Relaxed point defects in GaInTe2 (P-6m2)

Each is one defect in a periodic cell, named by the atoms that it adds and removes. Nearby atoms may have rearranged, and its site needn't be the most stable one. Unless it was free, the lattice is the bulk crystal's, which may come from another functional.

One In vacancy (Ga14In13Te28, charge -1), loosely relaxed in r2SCAN+rVV10:
55
Lattice="8.3716 7.25 0 -2.0929 10.875 0 0 0 17.4201" pbc="T T T"
Ga 2.056 3.587 1.238
Ga -0.024 7.211 1.24
Ga 4.18 7.223 1.241
Ga 8.35 7.242 1.243
Ga 6.272 10.845 1.235
Ga 2.06 10.863 1.237
Ga 4.158 14.475 1.237
Te 4.135 4.801 2.447
Te 2.061 8.438 2.43
Te 4.162 12.051 2.438
Te 6.243 15.696 2.439
Te -0.034 4.802 2.476
Te 6.249 8.442 2.476
Te -0.042 12.063 2.481
Te 4.217 14.506 5.747
Te 4.188 7.244 5.835
Te 0.007 7.267 5.81
Te 2.152 10.931 5.831
Te 0.007 0.266 6.477
Te 1.921 3.476 6.528
Te 6.523 10.77 6.508
In 6.23 5.957 7.326
In 0.124 9.638 7.319
In 2.1 6.147 7.364
In 4.125 9.629 7.364
In 2.272 13.296 7.38
In 6.276 13.427 7.351
In 0.042 2.413 8.733
In 6.225 5.959 10.101
In 2.108 6.156 10.132
In 0.147 9.646 10.09
In 4.136 9.648 10.132
In 2.267 13.318 10.14
In 6.283 13.439 10.128
Te 0.014 0.278 10.925
Te 1.922 3.498 10.993
Te 6.529 10.79 10.988
Te 4.211 7.25 11.635
Te 2.138 10.931 11.644
Te 0.01 7.306 11.652
Te 4.234 14.537 11.73
Te -0.033 4.805 14.978
Te 4.131 4.805 15.013
Te 2.063 8.437 15.036
Te 6.252 8.441 14.988
Te -0.046 12.062 14.987
Te 4.161 12.058 15.017
Te 6.247 15.698 15.028
Ga 2.054 3.589 16.221
Ga -0.022 7.209 16.223
Ga 4.181 7.224 16.224
Ga 8.349 7.24 16.228
Ga 6.271 10.85 16.217
Ga 2.06 10.865 16.22
Ga 4.155 14.48 16.22

One In vacancy (Ga14In13Te28, charge -3), loosely relaxed in r2SCAN+rVV10:
55
Lattice="8.3716 7.25 0 -2.0929 10.875 0 0 0 17.4201" pbc="T T T"
Ga 4.177 7.224 1.249
Ga 2.05 3.602 1.252
Ga -0.039 7.219 1.251
Ga 8.346 7.239 1.25
Ga 2.058 10.865 1.251
Ga 6.254 10.856 1.254
Ga 4.155 14.492 1.251
Te 2.056 8.436 2.445
Te -0.048 4.811 2.492
Te 4.128 4.81 2.474
Te 6.243 8.444 2.482
Te -0.046 12.068 2.486
Te 4.146 12.068 2.465
Te 6.238 15.706 2.473
Te 4.24 14.52 5.844
Te 0.03 7.282 5.909
Te 4.219 7.254 5.905
Te 2.148 10.907 5.925
Te 6.433 10.829 6
Te 0.028 0.168 6.053
Te 1.963 3.523 6.162
In 2.133 6.024 7.341
In 6.37 6.048 7.328
In 0.007 9.717 7.337
In 4.291 9.703 7.332
In 6.301 13.257 7.324
In 2.151 13.365 7.338
In -0.025 2.388 8.736
In 2.136 6.025 10.112
In 6.372 6.046 10.121
In 0.008 9.712 10.116
In 4.291 9.698 10.116
In 6.303 13.255 10.123
In 2.151 13.363 10.114
Te 1.962 3.525 11.29
Te 0.029 0.164 11.399
Te 6.434 10.826 11.447
Te 0.031 7.276 11.545
Te 2.149 10.903 11.526
Te 4.222 7.249 11.55
Te 4.241 14.519 11.607
Te -0.048 4.81 14.991
Te 4.128 4.812 15.003
Te 2.055 8.438 15.034
Te 6.243 8.446 14.996
Te -0.044 12.065 14.996
Te 4.147 12.069 15.017
Te 6.238 15.703 15.004
Ga 2.052 3.601 16.228
Ga -0.04 7.219 16.23
Ga 4.176 7.225 16.229
Ga 8.345 7.238 16.228
Ga 2.059 10.865 16.232
Ga 6.254 10.856 16.23
Ga 4.154 14.494 16.229

One Ga vacancy (Ga13In14Te28, charge +1), relaxed in r2SCAN+rVV10:
55
Lattice="8.3716 7.25 0 -2.0929 10.875 0 0 0 17.4201" pbc="T T T"
Ga 1.955 3.46 1.168
Ga 1.944 10.742 1.172
Ga 4.155 14.428 1.449
Ga -0.123 7.122 1.456
Ga 4.118 7.166 1.48
Ga 6.102 10.725 1.492
Te -0.596 11.645 1.63
Te -0.051 4.646 2.508
Te 4.014 4.647 2.493
Te 6.203 8.325 2.508
Te 1.966 8.408 2.506
Te 3.927 11.983 2.506
Te 6.202 15.523 2.622
Te 0.007 0.088 5.72
Te 4.168 7.313 5.745
Te 2.08 3.689 5.768
Te -0.008 7.312 5.78
Te 6.262 10.946 5.751
Te 2.044 10.953 5.754
Te 4.172 14.562 5.753
In -0.008 2.482 7.203
In 2.1 6.109 7.22
In 6.294 6.121 7.174
In -0.03 9.737 7.215
In 4.164 9.736 7.179
In 2.089 13.361 7.219
In 6.264 13.35 7.209
In 0.017 2.469 9.977
In 2.111 6.111 9.997
In 6.3 6.1 9.953
In 0.011 9.727 9.988
In 4.207 9.72 9.957
In 6.296 13.347 9.988
In 2.119 13.355 9.995
Te -0.003 0.059 11.431
Te 2.098 3.689 11.434
Te 0.001 7.317 11.442
Te 4.215 7.317 11.427
Te 2.114 10.928 11.424
Te 6.282 10.925 11.428
Te 4.206 14.577 11.438
Te 0.156 12.119 14.93
Te -0.004 4.845 15.145
Te 4.323 4.882 15.119
Te 2.203 8.374 15.137
Te 4.336 12.127 15.122
Te 6.511 8.412 15.44
Te 6.423 15.869 15.419
Ga 2.207 3.643 16.165
Ga 2.229 10.867 16.167
Ga 0.124 7.208 16.429
Ga 4.269 14.52 16.429
Ga 4.288 7.216 16.451
Ga 6.342 10.901 16.456
Ga -1.665 11.058 16.584

One Ga vacancy (Ga13In14Te28, charge -1), relaxed in r2SCAN+rVV10:
55
Lattice="8.3716 7.25 0 -2.0929 10.875 0 0 0 17.4201" pbc="T T T"
Ga 2.048 3.598 1.155
Ga -0.05 7.221 1.22
Ga 2.068 10.862 1.163
Ga 4.172 14.469 1.216
Ga 4.151 7.249 1.263
Ga 6.21 10.823 1.27
Te -0.275 11.922 1.951
Te 6.226 15.883 2.085
Te 6.302 8.383 2.262
Te -0.041 4.803 2.42
Te 4.117 4.781 2.401
Te 2.024 8.471 2.416
Te 4.103 12.077 2.443
Te 0.013 0.024 5.817
Te 4.199 7.274 5.843
Te 6.287 10.899 5.848
Te 4.206 14.525 5.846
Te 2.102 3.644 5.864
Te 0.003 7.278 5.85
Te 2.082 10.906 5.851
In 0.011 2.422 7.3
In 2.112 6.075 7.305
In 6.307 6.07 7.293
In -0.003 9.695 7.306
In 4.196 9.692 7.294
In 2.12 13.317 7.309
In 6.299 13.311 7.312
In 0.019 2.424 10.077
In 2.111 6.071 10.086
In 6.31 6.071 10.073
In 0.004 9.698 10.085
In 4.202 9.693 10.073
In 2.121 13.319 10.087
In 6.305 13.313 10.09
Te 2.102 3.647 11.531
Te 0.01 7.284 11.547
Te 4.21 7.279 11.532
Te 2.101 10.901 11.535
Te 6.294 10.884 11.534
Te 4.211 14.535 11.541
Te 0.007 0.027 11.56
Te 4.213 12.06 14.939
Te -0.035 4.822 14.957
Te 4.191 4.829 14.964
Te 2.127 8.436 14.961
Te -0.092 11.99 15.165
Te 6.308 15.857 15.25
Te 6.444 8.345 15.344
Ga 2.097 3.617 16.138
Ga 0.043 7.217 16.202
Ga 4.185 7.219 16.248
Ga 2.133 10.866 16.152
Ga 6.279 10.875 16.249
Ga 4.204 14.469 16.187
Ga -1.958 10.839 17.142

One Ga vacancy (Ga13In14Te28, charge -3), relaxed in r2SCAN+rVV10:
55
Lattice="8.3716 7.25 0 -2.0929 10.875 0 0 0 17.4201" pbc="T T T"
Ga 2.14 3.559 1.191
Ga -0.108 7.215 1.203
Ga 4.163 7.304 1.199
Ga 6.244 10.804 1.205
Ga 2.056 10.914 1.196
Ga 4.213 14.492 1.207
Te 6.24 8.428 2.343
Te -0.051 12.052 2.307
Te 6.236 15.738 2.317
Te -0.006 4.77 2.363
Te 4.176 4.865 2.374
Te 1.993 8.457 2.36
Te 4.172 12.074 2.404
Te 0.017 0.016 5.831
Te 2.117 3.634 5.837
Te 0.013 7.263 5.835
Te 4.206 7.267 5.819
Te 2.106 10.891 5.836
Te 6.298 10.885 5.839
Te 4.207 14.515 5.84
In 0.029 2.43 7.298
In 2.125 6.058 7.298
In 6.298 6.061 7.295
In 0.02 9.68 7.294
In 4.207 9.675 7.296
In 2.121 13.303 7.303
In 6.305 13.301 7.301
In 0.034 2.431 10.083
In 2.13 6.054 10.086
In 6.304 6.063 10.084
In 0.027 9.677 10.079
In 4.214 9.672 10.085
In 2.124 13.305 10.088
In 6.311 13.302 10.085
Te 0.021 7.264 11.545
Te -2.067 10.891 11.545
Te 2.112 10.887 11.542
Te 6.302 10.885 11.544
Te 4.213 14.521 11.543
Te 2.117 3.635 11.552
Te 4.211 7.266 11.563
Te -0.008 4.779 15.008
Te 4.179 4.87 14.988
Te 6.242 8.437 15.032
Te 2.002 8.455 15.011
Te -0.033 12.061 15.045
Te 4.179 12.079 14.971
Te 6.237 15.733 15.065
Ga 2.142 3.569 16.171
Ga -0.099 7.219 16.184
Ga 4.167 7.304 16.178
Ga 6.248 10.813 16.178
Ga 2.065 10.915 16.17
Ga 4.207 14.497 16.181
Ga 0.012 0.024 17.352

One Ga vacancy (Ga13In14Te28, charge -2, atomic moments summing to 0.7 μB), relaxed in r2SCAN+rVV10:
55
Lattice="8.3716 7.25 0 -2.0929 10.875 0 0 0 17.4201" pbc="T T T"
Ga 2.102 3.589 1.197
Ga -0.056 7.213 1.198
Ga 4.148 7.271 1.198
Ga 6.235 10.841 1.202
Ga 2.08 10.889 1.194
Ga 4.196 14.473 1.204
Te 6.307 8.395 2.209
Te -0.119 12.006 2.173
Te 6.247 15.8 2.191
Te -0.028 4.792 2.396
Te 4.166 4.835 2.392
Te 2.025 8.46 2.393
Te 4.158 12.072 2.433
Te 0.019 0.02 5.82
Te 2.117 3.638 5.846
Te 0.013 7.271 5.84
Te 4.213 7.271 5.832
Te 2.105 10.898 5.843
Te 6.299 10.888 5.843
Te 4.213 14.522 5.838
In 0.028 2.426 7.298
In 2.124 6.064 7.297
In 6.312 6.064 7.296
In 0.016 9.689 7.296
In 4.209 9.683 7.298
In 2.127 13.31 7.304
In 6.306 13.307 7.302
In 0.032 2.426 10.079
In 2.128 6.063 10.083
In 6.314 6.068 10.08
In 0.021 9.688 10.078
In 4.213 9.683 10.081
In 2.128 13.31 10.085
In 6.312 13.306 10.082
Te 2.116 3.64 11.537
Te 0.021 7.272 11.539
Te 4.215 7.273 11.548
Te 2.109 10.894 11.538
Te 6.302 10.886 11.537
Te 4.218 14.526 11.538
Te 0.024 0.02 11.553
Te 4.158 12.073 14.945
Te -0.027 4.794 14.981
Te 4.167 4.843 14.985
Te 2.028 8.456 14.98
Te 6.32 8.394 15.164
Te -0.116 12.011 15.183
Te 6.248 15.807 15.182
Ga 2.105 3.592 16.178
Ga -0.055 7.215 16.18
Ga 4.154 7.276 16.18
Ga 6.237 10.842 16.177
Ga 2.078 10.888 16.176
Ga 4.194 14.476 16.176
Ga -2.072 10.852 17.37

One Te vacancy (Ga14In14Te27, charge +2), relaxed in r2SCAN+rVV10:
55
Lattice="8.3716 7.25 0 -2.0929 10.875 0 0 0 17.4201" pbc="T T T"
Ga 2.071 4.113 1.066
Ga 7.911 6.976 1.087
Ga 2.53 10.611 1.091
Ga 4.141 7.225 1.239
Ga -0.051 7.284 1.204
Ga 6.32 10.849 1.202
Ga 4.138 14.449 1.194
Te -0.014 4.839 2.49
Te 4.16 4.792 2.493
Te 2.033 8.437 2.507
Te 6.228 8.441 2.493
Te 4.214 12.073 2.491
Te 6.205 15.669 2.496
Te 2.106 3.629 5.889
Te 0.021 7.274 5.893
Te 4.208 7.267 5.9
Te -2.055 10.898 5.887
Te 2.099 10.896 5.882
Te 6.3 10.888 5.888
Te 4.2 14.519 5.896
In 0.025 2.43 7.349
In 2.119 6.051 7.338
In 6.318 6.065 7.341
In 4.204 9.691 7.334
In 2.114 13.302 7.34
In 6.307 13.306 7.331
In 0.028 9.686 7.353
In 0.023 2.435 10.122
In 2.116 6.06 10.114
In 6.305 6.065 10.119
In 0.019 9.686 10.125
In 4.21 9.688 10.111
In 2.117 13.306 10.112
In 6.305 13.312 10.105
Te 0.016 0.025 11.576
Te 2.114 3.642 11.562
Te 0.015 7.266 11.562
Te 4.201 7.273 11.56
Te 2.109 10.894 11.563
Te 6.294 10.899 11.56
Te 4.206 14.52 11.554
Te -0.047 4.835 14.946
Te 4.178 4.836 14.948
Te 2.062 8.425 14.968
Te 6.226 8.448 14.978
Te -0.031 12.067 15.032
Te 4.174 12.063 14.956
Te 6.237 15.683 14.959
Ga 2.075 3.646 16.091
Ga 8.331 7.222 16.115
Ga 2.101 10.844 16.115
Ga -0.03 7.238 16.18
Ga 4.16 7.225 16.201
Ga 6.275 10.862 16.181
Ga 4.16 14.47 16.174

One Te vacancy (Ga14In14Te27, charge -2), relaxed in r2SCAN+rVV10:
55
Lattice="8.3716 7.25 0 -2.0929 10.875 0 0 0 17.4201" pbc="T T T"
Ga 2.082 3.624 1.231
Ga 4.184 7.239 1.244
Ga 8.353 7.243 1.202
Ga 0.003 7.253 1.231
Ga 2.088 10.868 1.225
Ga 6.264 10.871 1.236
Ga 4.168 14.51 1.244
Te -0.025 4.833 2.441
Te -0.036 12.07 2.423
Te 4.156 12.09 2.448
Te 6.264 15.719 2.446
Te 4.152 4.827 2.471
Te 2.08 8.46 2.453
Te 6.267 8.452 2.457
Te 6.129 10.921 5.846
Te 0.069 7.224 5.864
Te 1.908 10.952 5.903
Te 1.858 3.377 5.994
Te 4.233 7.099 6.008
Te 4.255 14.774 6.004
In -0.533 9.782 7.138
In 6.937 6.571 7.231
In 4.004 9.626 7.216
In 2.033 5.878 7.335
In 7.98 9.248 7.273
In 6.31 13.328 7.293
In 2.123 13.379 7.323
In 0.067 2.39 10.05
In 6.525 6.114 9.977
In 0.151 9.675 9.953
In 4.208 9.692 10.005
In 2.121 5.997 10.106
In 2.158 13.28 10.114
In 6.382 13.284 10.08
Te 4.291 7.235 11.403
Te 6.302 10.856 11.513
Te 4.268 14.562 11.467
Te 2.153 3.609 11.582
Te 0.066 7.257 11.564
Te -1.931 10.878 11.617
Te 2.201 10.878 11.594
Te -0.021 4.825 15.006
Te 4.173 4.838 15
Te 2.086 8.45 14.994
Te 6.252 8.46 14.984
Te -0.008 12.086 15.002
Te 4.175 12.097 15.01
Te 6.261 15.698 14.998
Ga 2.094 3.622 16.216
Ga 0 7.248 16.212
Ga 4.19 7.247 16.224
Ga 8.36 7.248 16.188
Ga 2.096 10.869 16.208
Ga 6.27 10.866 16.22
Ga 4.182 14.507 16.23

One Te vacancy (Ga14In14Te27, charge -4), relaxed in r2SCAN+rVV10:
55
Lattice="8.3716 7.25 0 -2.0929 10.875 0 0 0 17.4201" pbc="T T T"
Ga 4.147 7.204 1.231
Ga 6.216 10.842 1.235
Ga 4.204 14.464 1.245
Ga -0.022 7.214 1.284
Ga 2.053 2.868 1.358
Ga 1.386 11.234 1.439
Ga -1.468 11.295 1.405
Te -0.004 4.744 2.321
Te 4.112 4.742 2.315
Te 6.28 8.413 2.325
Te 4.061 12.019 2.319
Te 2.066 8.453 2.374
Te 6.261 15.752 2.379
Te 2.108 3.653 5.848
Te -0.009 7.268 5.792
Te 4.21 7.274 5.799
Te 6.297 10.888 5.835
Te 4.211 14.504 5.824
Te 0.026 0.036 5.861
Te 2.105 10.905 5.856
In 0.027 2.452 7.321
In 6.28 6.044 7.282
In 2.107 6.106 7.284
In 0.029 9.662 7.3
In 4.221 9.672 7.308
In 2.116 13.329 7.322
In 6.31 13.303 7.304
In 0.023 2.441 10.106
In 2.162 6.044 10.079
In 6.279 6.041 10.068
In 0.042 9.654 10.09
In 4.214 9.665 10.105
In 2.12 13.275 10.116
In 6.303 13.299 10.093
Te 0.033 7.241 11.547
Te -2.082 10.868 11.518
Te 2.117 3.644 11.568
Te 4.22 7.258 11.594
Te 2.114 10.859 11.583
Te 6.297 10.888 11.577
Te 4.205 14.514 11.565
Te -0.009 12.112 14.721
Te -0.05 4.83 15.013
Te 4.203 4.82 14.998
Te 2.052 8.434 15.009
Te 6.207 8.467 14.965
Te 4.152 12.079 14.983
Te 6.283 15.736 15.019
Ga -0.023 7.247 16.245
Ga 4.167 7.238 16.202
Ga 6.232 10.868 16.199
Ga 4.218 14.492 16.206
Ga 0.105 0.142 16.296
Ga 2.095 3.532 16.295
Ga 1.958 10.943 16.334

One Te vacancy (Ga14In14Te27, charge -1, atomic moments summing to 0.6 μB), relaxed in r2SCAN+rVV10:
55
Lattice="8.3716 7.25 0 -2.0929 10.875 0 0 0 17.4201" pbc="T T T"
Ga 2.076 3.618 1.234
Ga 4.177 7.233 1.245
Ga 8.352 7.237 1.209
Ga -0.005 7.252 1.236
Ga 2.082 10.862 1.238
Ga 6.26 10.866 1.241
Ga 4.166 14.499 1.245
Te -0.029 4.833 2.441
Te -0.041 12.068 2.43
Te 6.257 15.714 2.447
Te 4.15 4.819 2.463
Te 6.262 8.444 2.452
Te 2.076 8.453 2.458
Te 4.154 12.082 2.456
Te 1.895 3.426 5.949
Te 0.056 7.305 5.883
Te 6.233 10.828 5.858
Te 1.946 10.971 5.911
Te 4.296 7.115 5.973
Te 4.32 14.738 5.961
In 4.054 9.631 7.221
In -0.442 9.852 7.205
In -0.228 1.957 7.289
In 2.069 5.931 7.307
In 6.883 6.48 7.257
In 6.345 13.269 7.278
In 2.149 13.431 7.293
In 6.47 6.111 10.021
In 0.019 9.725 10.023
In 4.203 9.681 10.001
In 0.041 2.355 10.077
In 2.126 6.017 10.074
In 2.154 13.333 10.072
In 6.353 13.279 10.056
Te 4.257 7.245 11.43
Te 2.123 3.618 11.536
Te 0.048 7.277 11.502
Te 2.147 10.901 11.501
Te 6.291 10.862 11.494
Te 4.261 14.547 11.477
Te -2.007 10.888 11.679
Te -0.027 4.824 15.009
Te 4.166 4.832 15.002
Te 2.078 8.449 15.001
Te 6.244 8.456 14.997
Te -0.013 12.079 15.017
Te 4.165 12.084 15.014
Te 6.254 15.691 15.004
Ga 2.088 3.621 16.218
Ga -0.006 7.245 16.218
Ga 4.18 7.24 16.226
Ga 8.354 7.24 16.195
Ga 2.09 10.862 16.222
Ga 6.264 10.863 16.224
Ga 4.172 14.499 16.228

One interstitial In atom (Ga14In15Te28, charge +1), relaxed in r2SCAN+rVV10:
57
Lattice="8.3716 7.25 0 -2.0929 10.875 0 0 0 17.4201" pbc="T T T"
Ga 4.151 7.333 1.047
Ga 2.04 3.633 1.068
Ga -0.029 7.228 1.131
Ga 8.244 7.169 1.053
Ga 2.064 10.813 1.06
Ga 6.365 10.809 1.063
Ga 4.202 14.491 1.079
Te 4.153 4.886 2.211
Te -0.102 12.035 2.195
Te 4.215 12.02 2.217
Te 6.236 8.431 2.323
Te 2.049 8.451 2.332
Te 6.24 15.682 2.35
Te -0.017 4.808 2.35
In 2.063 13.252 4.113
Te 0.021 7.225 5.912
Te 4.207 7.221 5.893
Te -2.082 10.839 5.897
Te 6.305 10.836 5.886
Te 2.085 3.607 6.123
Te 2.111 10.818 6.12
Te 4.21 14.462 6.098
In -0.062 2.32 7.437
In 2.131 6.123 7.433
In 6.291 6.096 7.421
In -0.074 9.594 7.435
In 4.309 9.591 7.43
In 6.387 13.193 7.419
In 2.115 13.255 7.615
In 0.003 2.369 10.206
In 2.128 6.041 10.192
In 6.313 6.036 10.19
In 0 9.634 10.195
In 4.236 9.625 10.197
In 6.327 13.24 10.183
In 2.126 13.265 10.345
Te 2.071 3.625 11.63
Te 0.018 7.222 11.62
Te 4.213 7.214 11.64
Te -2.072 10.844 11.65
Te 2.112 10.795 11.632
Te 6.292 10.85 11.646
Te 4.26 14.498 11.63
Te 6.253 8.425 14.837
Te -0.026 4.828 14.878
Te 4.162 4.802 14.897
Te 2.037 8.418 14.872
Te 4.165 12.039 14.906
Te -0.041 12.051 14.901
Te 6.262 15.656 14.873
Ga 4.167 7.241 16.042
Ga 2.062 3.604 16.065
Ga -0.024 7.217 16.119
Ga 2.07 10.825 16.058
Ga 6.294 10.818 16.058
Ga 4.181 14.467 16.073
Ga 6.236 18.068 16.05

One interstitial In atom (Ga14In15Te28, charge +3), relaxed in r2SCAN+rVV10:
57
Lattice="8.3716 7.25 0 -2.0929 10.875 0 0 0 17.4201" pbc="T T T"
Ga 2.036 3.634 1.01
Ga 2.084 10.797 1.007
Ga 4.251 14.503 1.01
Ga -0.003 7.239 1.138
Ga 4.174 7.322 1.133
Ga 6.38 10.822 1.133
Ga 6.204 18.05 1.146
Te 4.176 4.775 2.184
Te 0.014 12.089 2.204
Te 4.154 12.076 2.175
Te 0.028 4.821 2.369
Te 6.254 8.439 2.378
Te 2.058 8.477 2.356
Te 6.242 15.662 2.37
In 2.091 13.298 4.214
Te 8.35 7.237 5.886
Te 0.007 7.27 5.908
Te 4.184 7.291 5.876
Te 6.318 10.892 5.85
Te 2.146 3.627 6.137
Te 2.071 10.944 6.131
Te 4.153 14.46 6.138
In -0.057 2.354 7.397
In 6.246 6.136 7.401
In 2.125 6.179 7.42
In -0.107 9.633 7.426
In 4.303 9.681 7.382
In 6.397 13.213 7.426
In 2.101 13.306 7.745
In -0.005 2.452 10.177
In 6.294 6.05 10.177
In 2.117 6.081 10.192
In 0.004 9.695 10.201
In 4.2 9.686 10.163
In 6.292 13.282 10.201
In 2.102 13.314 10.468
Te -0.005 0.038 11.605
Te 0.001 7.272 11.614
Te 4.21 7.274 11.605
Te 6.265 10.872 11.632
Te 2.022 3.695 11.667
Te 2.105 10.813 11.674
Te 4.266 14.556 11.68
Te -0.06 4.839 14.89
Te 4.165 4.832 14.876
Te 2.075 8.398 14.906
Te -0.034 12.068 14.864
Te 4.175 12.057 14.88
Te 6.296 15.73 14.916
Te 6.258 8.434 14.977
Ga 2.067 3.621 16.007
Ga 2.079 10.843 16.004
Ga 4.2 14.491 16.007
Ga -0.009 7.225 16.123
Ga 4.168 7.203 16.099
Ga -2.058 10.875 16.114
Ga 6.262 10.874 16.101

One interstitial In atom (Ga14In15Te28, charge -1), loosely relaxed in r2SCAN+rVV10:
57
Lattice="8.3716 7.25 0 -2.0929 10.875 0 0 0 17.4201" pbc="T T T"
Ga 2.067 3.688 1.239
Ga -0.022 7.323 1.207
Ga 4.16 7.314 1.224
Ga 8.344 7.329 1.22
Ga 6.249 10.937 1.234
Ga 4.169 14.573 1.229
Ga 2.065 10.947 1.256
Te -0.045 4.913 2.426
Te 4.152 4.9 2.44
Te 2.055 8.519 2.436
Te 6.234 8.524 2.443
Te 4.153 12.16 2.446
Te 6.255 15.794 2.423
Te -0.047 12.153 2.458
Te 4.252 14.508 5.715
Te 1.902 3.689 5.795
Te 2.048 10.802 5.799
Te -0.133 7.242 5.896
Te 4.081 7.18 5.869
Te 8.269 7.257 5.909
Te 6.24 10.88 5.875
In 2.047 13.397 7.039
In 6.187 5.964 7.294
In 4.165 9.648 7.276
In -0.055 2.392 7.398
In 1.954 6.069 7.354
In -0.062 9.7 7.353
In 6.158 13.237 7.455
In 0.453 12.33 9.189
In 3.675 12.573 9.29
In 4.19 9.432 10.039
In 2.102 5.864 10.145
In 6.232 5.89 10.065
In -0.076 9.218 10.123
In -0.236 2.451 10.197
In 6.581 13.554 10.264
Te 2.049 10.868 11.264
Te 2.144 3.378 11.416
Te 6.245 18.012 11.445
Te 4.156 14.386 11.52
Te 4.194 7.112 11.595
Te 6.086 10.934 11.562
Te 0.289 7.082 11.986
Te -0.036 4.872 15.029
Te 4.146 4.894 14.997
Te 6.246 8.528 14.988
Te 2.081 8.569 15.021
Te -0.029 12.147 14.994
Te 4.139 12.158 15.015
Te 6.239 15.784 14.99
Ga 2.08 3.673 16.223
Ga -0.018 7.323 16.191
Ga 4.175 7.315 16.206
Ga 8.351 7.323 16.202
Ga 6.238 10.931 16.22
Ga 2.068 10.964 16.246
Ga 4.163 14.575 16.213

One interstitial In atom (Ga14In15Te28, charge -3), loosely relaxed in r2SCAN+rVV10:
57
Lattice="8.3716 7.25 0 -2.0929 10.875 0 0 0 17.4201" pbc="T T T"
Ga -0.028 7.332 1.203
Ga 4.122 7.349 1.218
Ga 8.323 7.325 1.21
Ga 2.032 10.963 1.242
Ga 6.224 10.954 1.242
Ga 4.146 14.596 1.186
Ga 2.028 3.702 1.261
Te 4.141 4.92 2.424
Te 6.215 8.524 2.436
Te 4.117 12.192 2.434
Te 6.227 15.779 2.42
Te -0.069 4.928 2.454
Te 2.037 8.547 2.461
Te -0.077 12.157 2.467
Te 6.365 10.711 5.645
Te 2.163 3.551 5.666
Te 0.019 7.109 5.832
Te 6.253 17.836 5.804
Te 4.35 7.028 5.943
Te 2.177 10.647 5.883
Te 4.477 14.159 5.992
In 0.095 2.188 7.119
In 2.121 5.927 7.23
In 2.135 13.191 7.231
In 4.394 9.549 7.251
In 6.387 5.673 7.428
In 0.021 9.517 7.363
In 6.663 12.84 7.63
In 0.128 12.132 9.161
In -0.363 3.335 9.714
In 3.362 12.969 9.857
In 2.111 5.96 10.018
In 4.238 9.629 10.025
In -0.444 9.011 10.122
In 6.276 5.932 10.208
In 6.187 13.725 10.388
Te -0.009 0.244 11.205
Te 2.14 3.423 11.201
Te 1.901 10.752 11.181
Te 4.14 7.25 11.497
Te 6.057 10.977 11.699
Te 0.294 6.958 11.964
Te 4.003 14.736 12.108
Te 6.235 15.841 14.946
Te -0.081 4.904 15.017
Te 4.055 4.957 15.019
Te 2.058 8.609 14.958
Te 6.207 8.563 14.974
Te -0.062 12.204 14.967
Te 4.11 12.188 15.024
Ga 2.009 3.714 16.247
Ga -0.031 7.38 16.173
Ga 4.121 7.378 16.202
Ga 8.332 7.367 16.186
Ga 2.019 10.985 16.224
Ga 6.215 10.967 16.223
Ga 4.128 14.641 16.163

One interstitial In atom (Ga14In15Te28, charge +2, atomic moments summing to 0.6 μB), relaxed in r2SCAN+rVV10:
57
Lattice="8.3716 7.25 0 -2.0929 10.875 0 0 0 17.4201" pbc="T T T"
Ga 2.048 3.641 1.029
Ga 2.084 10.816 1.027
Ga 4.231 14.507 1.026
Ga -0.007 7.245 1.116
Ga 8.285 7.184 1.091
Ga 4.171 7.332 1.081
Ga 6.377 10.828 1.089
Te 4.176 4.839 2.179
Te -0.032 12.071 2.188
Te 4.192 12.063 2.181
Te 0.016 4.83 2.343
Te 6.254 8.443 2.335
Te 2.062 8.469 2.331
Te 6.252 15.677 2.341
In 2.09 13.289 4.176
Te 8.359 7.244 5.911
Te 0.006 7.264 5.928
Te 4.187 7.277 5.906
Te 6.309 10.885 5.89
Te 2.11 3.635 6.151
Te 2.08 10.897 6.156
Te 4.177 14.481 6.154
In -0.062 2.355 7.438
In 6.261 6.14 7.434
In 2.119 6.169 7.448
In 4.303 9.657 7.426
In 6.388 13.223 7.447
In -0.102 9.628 7.454
In 2.097 13.298 7.705
In -0.006 2.428 10.212
In 2.113 6.085 10.214
In 6.296 6.073 10.205
In -0.016 9.685 10.22
In 4.218 9.681 10.197
In 6.31 13.278 10.215
In 2.103 13.313 10.428
Te 0.002 7.269 11.64
Te 4.204 7.27 11.641
Te 0 0.028 11.656
Te 2.037 3.683 11.668
Te 2.1 10.825 11.662
Te 6.275 10.879 11.661
Te 4.257 14.55 11.663
Te -0.036 4.84 14.876
Te 4.173 4.826 14.869
Te 2.068 8.422 14.88
Te 6.261 8.441 14.891
Te -0.032 12.067 14.869
Te 4.177 12.055 14.875
Te 6.286 15.705 14.879
Ga 2.074 3.621 16.023
Ga 2.081 10.848 16.022
Ga 4.197 14.487 16.019
Ga -0.009 7.234 16.103
Ga 4.177 7.229 16.061
Ga 6.282 10.857 16.069
Ga 6.273 18.106 16.07
